Relaxed structures: TiN(001) on HfO2(110) (polar orthorhombic hafnia structure)

The metal film is strained to fit the substrate, and the learned potential PET-MAD placed it. DFT then relaxed the substrate's upper half and the film's two nearest planes, with the rest of the film rigid.

The substrate's slab alone (36 Hf and 72 O atoms), relaxed in r2SCAN+rVV10:
108
Lattice="-7.2482 5.0449 0 -7.2482 -10.0897 0 0 0 28.8932" pbc="T T F"
O -6.848 -6.695 5.515
O -9.702 -3.844 5.5
O -6.848 -1.65 5.515
O -9.702 1.201 5.5
O -2.454 1.201 5.5
O -6.848 3.395 5.515
O -9.609 -6.276 5.671
O -9.609 -1.231 5.671
O -2.361 -1.231 5.671
Hf -11.287 -5.038 5.947
Hf -4.039 -5.038 5.947
Hf -4.039 0.007 5.947
Hf -7.954 -5.118 5.973
O -13.192 -4.218 6.04
O -5.944 -4.218 6.04
Hf -7.954 -0.073 5.973
Hf -0.706 -0.073 5.973
O -5.943 0.827 6.04
O -11.689 -6.856 6.796
O -11.689 -1.811 6.796
O -4.441 -1.812 6.796
Hf -9.733 -7.581 7.228
Hf -6.286 -7.548 7.247
Hf -9.733 -2.536 7.228
Hf -6.286 -2.503 7.247
Hf -2.484 -2.536 7.228
Hf -6.286 2.542 7.247
O -8.044 -8.823 7.596
O -8.044 -3.778 7.596
O -8.044 1.267 7.596
O -8.005 -6.28 7.702
O -10.879 -4.327 7.706
O -3.631 -4.327 7.706
O -8.005 -1.235 7.702
O -3.631 0.718 7.706
O -8.005 3.81 7.702
O -10.331 -6.873 9.101
O -13.146 -3.79 9.059
O -5.897 -3.79 9.059
O -10.331 -1.828 9.101
O -3.083 -1.828 9.101
O -5.897 1.255 9.059
O -5.811 -6.303 9.154
O -5.811 -1.258 9.154
O -5.811 3.787 9.154
Hf -7.611 -5.029 9.394
Hf -7.611 0.016 9.394
Hf -0.362 0.016 9.394
Hf -11.4 -5.067 9.566
Hf -4.152 -5.067 9.566
Hf -4.152 -0.022 9.566
O -9.432 -4.352 9.977
O -9.432 0.693 9.977
O -2.184 0.693 9.977
O -7.912 -6.882 10.41
O -7.941 -1.84 10.353
O -7.926 3.196 10.383
Hf -5.969 -7.602 10.798
Hf -6.017 -2.535 10.833
Hf -5.957 2.527 10.812
Hf -9.736 -7.54 11.013
Hf -9.754 -2.565 10.959
Hf -2.512 -2.514 10.993
O -11.539 -3.706 11.112
O -4.34 -3.743 11.142
O -4.326 1.272 11.234
O -7.016 -9.399 11.268
O -7.043 -4.356 11.307
O -11.43 -1.233 11.262
O -7.108 0.738 11.327
O -11.424 -6.272 11.389
O -4.224 -1.24 11.396
O -6.672 -1.79 12.639
O -2.028 1.272 12.645
O -6.145 -6.775 12.705
O -9.386 -1.261 12.689
O -1.973 -1.299 12.67
O -6.481 3.109 12.698
O -9.155 -6.354 12.753
O -9.424 -3.803 12.823
Hf -4.016 -5.047 12.883
O -9.684 1.294 12.931
Hf -7.825 0.054 13.144
Hf -3.851 0.153 13.138
Hf -0.309 0.025 13.175
Hf -7.534 -5.05 13.302
Hf -10.913 -5.14 13.395
O -12.837 -4.507 13.458
O -5.649 -4.129 13.613
O -5.818 0.328 13.833
O -4.099 2.127 13.999
Hf -5.75 -7.661 14.43
Hf -9.253 -7.621 14.418
Hf -9.491 -2.433 14.395
Hf -6.202 -2.328 14.428
Hf -6.114 2.346 14.424
Hf -2.134 -2.063 14.484
O -4.189 -1.993 14.542
O -11.266 -1.128 14.53
O -7.513 -8.706 14.684
O -2.583 0.019 14.743
O -7.945 1.441 14.675
O -7.81 -3.627 14.77
O -7.354 -6.33 14.86
O -11.1 -3.548 14.853
O -7.896 -1.169 14.894
O -7.454 3.798 14.93
O -10.238 -5.99 15.031

The substrate's slab alone (36 Hf and 72 O atoms), relaxed in r2SCAN+rVV10:
108
Lattice="-7.2482 5.0449 0 -7.2482 -10.0897 0 0 0 28.8932" pbc="T T F"
O -6.848 -6.695 5.515
O -9.702 -3.844 5.5
O -6.848 -1.65 5.515
O -9.702 1.201 5.5
O -2.454 1.201 5.5
O -6.848 3.395 5.515
O -9.609 -6.276 5.671
O -9.609 -1.231 5.671
O -2.361 -1.231 5.671
Hf -11.287 -5.038 5.947
Hf -4.039 -5.038 5.947
Hf -4.039 0.007 5.947
Hf -7.954 -5.118 5.973
O -13.192 -4.218 6.04
O -5.944 -4.218 6.04
Hf -7.954 -0.073 5.973
Hf -0.706 -0.073 5.973
O -5.943 0.827 6.04
O -11.689 -6.856 6.796
O -11.689 -1.811 6.796
O -4.441 -1.812 6.796
Hf -9.733 -7.581 7.228
Hf -6.286 -7.548 7.247
Hf -9.733 -2.536 7.228
Hf -6.286 -2.503 7.247
Hf -2.484 -2.536 7.228
Hf -6.286 2.542 7.247
O -8.044 -8.823 7.596
O -8.044 -3.778 7.596
O -8.044 1.267 7.596
O -8.005 -6.28 7.702
O -10.879 -4.327 7.706
O -3.631 -4.327 7.706
O -8.005 -1.235 7.702
O -3.631 0.718 7.706
O -8.005 3.81 7.702
O -10.331 -6.873 9.101
O -13.146 -3.79 9.059
O -5.897 -3.79 9.059
O -10.331 -1.828 9.101
O -3.083 -1.828 9.101
O -5.897 1.255 9.059
O -5.811 -6.303 9.154
O -5.811 -1.258 9.154
O -5.811 3.787 9.154
Hf -7.611 -5.029 9.394
Hf -7.611 0.016 9.394
Hf -0.362 0.016 9.394
Hf -11.4 -5.067 9.566
Hf -4.152 -5.067 9.566
Hf -4.152 -0.022 9.566
O -9.432 -4.352 9.977
O -9.432 0.693 9.977
O -2.184 0.693 9.977
O -7.925 -6.874 10.413
O -7.925 -1.83 10.413
O -7.925 3.215 10.413
Hf -5.964 -7.589 10.815
Hf -5.964 -2.544 10.815
Hf -5.964 2.501 10.815
Hf -9.755 -7.55 10.987
Hf -9.755 -2.505 10.987
Hf -2.507 -2.505 10.987
O -11.555 -3.78 11.227
O -4.307 -3.78 11.227
O -4.307 1.264 11.227
O -7.035 -9.395 11.28
O -11.469 -6.312 11.321
O -7.035 -4.35 11.28
O -11.469 -1.267 11.321
O -4.221 -1.267 11.321
O -7.035 0.694 11.28
O -6.484 -6.848 12.676
O -9.361 -3.756 12.678
O -6.484 -1.803 12.676
O -9.361 1.289 12.678
O -2.113 1.289 12.678
O -6.484 3.242 12.676
O -9.322 -6.299 12.784
O -9.322 -1.254 12.784
O -2.074 -1.254 12.784
Hf -11.079 -5.023 13.134
Hf -3.831 -5.023 13.134
Hf -3.831 0.022 13.134
Hf -7.632 -5.057 13.153
Hf -7.632 -0.012 13.153
Hf -0.384 -0.012 13.153
O -12.924 -4.332 13.584
O -5.676 -4.332 13.584
O -5.676 0.713 13.584
O -11.421 -6.738 14.342
O -11.421 -1.693 14.342
O -4.173 -1.693 14.342
Hf -9.412 -7.639 14.407
Hf -6.078 -7.559 14.434
Hf -9.412 -2.594 14.407
Hf -2.164 -2.594 14.407
Hf -6.078 -2.514 14.434
Hf -6.078 2.53 14.434
O -7.757 -8.797 14.709
O -7.756 -3.752 14.709
O -7.757 1.293 14.709
O -7.664 -6.364 14.882
O -10.518 -4.17 14.865
O -3.27 -4.17 14.865
O -7.664 -1.319 14.882
O -3.27 0.875 14.865
O -7.664 3.726 14.882

The strained film alone (48 N and 48 Ti atoms), relaxed in r2SCAN+rVV10:
96
Lattice="-7.2482 5.0449 0 -7.2482 -10.0897 0 0 0 28.8932" pbc="T T F"
N -6.542 -8.678 17.114
N -8.958 -6.996 17.114
N -4.73 -6.155 17.114
N -11.374 -5.315 17.114
N -7.146 -4.474 17.114
N -2.918 -3.633 17.114
N -9.562 -2.792 17.114
N -5.334 -1.951 17.114
N -1.106 -1.111 17.114
N -7.75 -0.27 17.114
N -3.522 0.571 17.114
N -5.938 2.253 17.114
Ti -8.656 -9.098 17.261
Ti -11.072 -7.417 17.261
Ti -6.843 -6.576 17.261
Ti -13.488 -5.735 17.261
Ti -9.26 -4.894 17.261
Ti -5.032 -4.054 17.261
Ti -11.676 -3.213 17.261
Ti -7.447 -2.372 17.261
Ti -3.219 -1.531 17.261
Ti -9.864 -0.69 17.261
Ti -5.636 0.15 17.261
Ti -8.052 1.832 17.261
N -8.656 -9.098 19.237
N -11.072 -7.417 19.237
N -6.844 -6.576 19.237
N -13.488 -5.735 19.237
N -9.26 -4.894 19.237
N -5.032 -4.053 19.237
N -11.676 -3.212 19.237
N -7.448 -2.372 19.237
N -3.22 -1.531 19.237
N -9.864 -0.69 19.237
N -5.636 0.151 19.237
N -8.052 1.832 19.237
Ti -6.542 -8.678 19.26
Ti -8.958 -6.996 19.26
Ti -4.729 -6.155 19.26
Ti -11.374 -5.314 19.26
Ti -7.146 -4.474 19.26
Ti -2.917 -3.633 19.26
Ti -9.562 -2.792 19.26
Ti -5.334 -1.951 19.26
Ti -1.105 -1.11 19.26
Ti -7.75 -0.27 19.26
Ti -3.522 0.571 19.26
Ti -5.938 2.253 19.26
Ti -8.656 -9.099 21.355
N -6.542 -8.678 21.355
Ti -11.072 -7.417 21.355
N -8.958 -6.997 21.355
Ti -6.844 -6.576 21.355
N -4.73 -6.156 21.355
Ti -13.489 -5.736 21.355
N -11.374 -5.315 21.355
Ti -9.26 -4.895 21.355
N -7.146 -4.474 21.355
Ti -5.032 -4.054 21.355
N -2.918 -3.634 21.355
Ti -11.677 -3.213 21.355
N -9.562 -2.793 21.355
Ti -7.448 -2.372 21.355
N -5.334 -1.952 21.355
Ti -3.22 -1.532 21.355
N -1.106 -1.111 21.355
Ti -9.864 -0.691 21.355
N -7.75 -0.27 21.355
Ti -5.636 0.15 21.355
N -3.522 0.571 21.355
Ti -8.052 1.832 21.355
N -5.938 2.252 21.355
N -8.656 -9.099 23.468
Ti -6.542 -8.678 23.468
N -11.072 -7.417 23.468
Ti -8.958 -6.997 23.468
N -6.844 -6.576 23.468
Ti -4.73 -6.156 23.468
N -13.489 -5.736 23.468
Ti -11.374 -5.315 23.468
N -9.26 -4.895 23.468
Ti -7.146 -4.474 23.468
N -5.032 -4.054 23.468
Ti -2.918 -3.634 23.468
N -11.677 -3.213 23.468
Ti -9.562 -2.793 23.468
N -7.448 -2.372 23.468
Ti -5.334 -1.952 23.468
N -3.22 -1.532 23.468
Ti -1.106 -1.111 23.468
N -9.864 -0.691 23.468
Ti -7.75 -0.27 23.468
N -5.636 0.15 23.468
Ti -3.522 0.571 23.468
N -8.052 1.832 23.468
Ti -5.938 2.252 23.468
